Relaxed surfaces of Sn4TeS3 (Pmn21)

Miller indices refer to the conventional cell with roughly a = 11.7 Å, b = 5.9 Å, c = 6.0 Å. A slab's termination, or an adsorbate's site, needn't be the most stable one. Unless it was free, the lattice is the bulk crystal's, which may come from another functional.

A (100) slab (6 S, 8 Sn and 2 Te atoms), relaxed in r2SCAN+rVV10 with the first 8 atoms held:
16
Lattice="6.1039 0 0 0 6.2265 0 0 0 23.3114" pbc="T T F"
Sn 2.809 4.576 9.928
S 3.208 2.006 10.124
S 0.156 4.221 10.065
Sn 5.861 1.651 10.262
Sn 2.898 1.894 13.05
S 0.21 2.066 13.05
Sn 0.073 4.662 13.05
Te 3.182 4.96 13.05
Te 0.105 1.175 7.276
S 3.339 4.283 7.27
Sn 3.156 1.686 7.443
Sn 5.936 4.398 7.368
Sn 5.89 1.943 15.741
S 3.262 2.046 15.716
S 0.187 4.499 15.749
Sn 2.803 4.606 15.992

A (100) slab (12 S, 16 Sn and 4 Te atoms), relaxed in r2SCAN+rVV10 with the first 16 atoms held:
32
Lattice="6.1039 0 0 0 6.2265 0 0 0 35.1308" pbc="T T F"
Sn 2.898 1.894 13.05
S 0.21 2.066 13.05
Sn 0.073 4.662 13.05
Te 3.182 4.96 13.05
Sn 5.861 1.651 15.838
S 3.208 2.006 15.975
S 0.156 4.221 16.034
Sn 2.809 4.576 16.171
Te 0.13 1.267 18.959
Sn 3.125 1.565 18.959
S 3.262 4.161 18.959
Sn 5.95 4.333 18.959
Sn 2.809 4.576 21.747
S 3.208 2.006 21.944
S 0.156 4.221 21.885
Sn 5.861 1.651 22.081
S 3.209 3.494 7.129
Sn 5.857 3.704 7.101
Te 0.133 0.712 7.235
Sn 3.052 0.969 7.67
Sn 2.787 4.285 9.631
S 0.135 3.814 9.741
S 3.194 1.757 10.238
Sn 5.898 1.275 10.273
Sn 5.857 4.819 24.937
Sn 2.566 2.083 25.015
Te 2.848 5.298 25.015
S 5.885 2.129 25.125
S 2.861 2.302 27.631
S 5.919 4.78 27.609
Sn 5.507 2.198 27.744
Sn 2.419 4.872 27.919
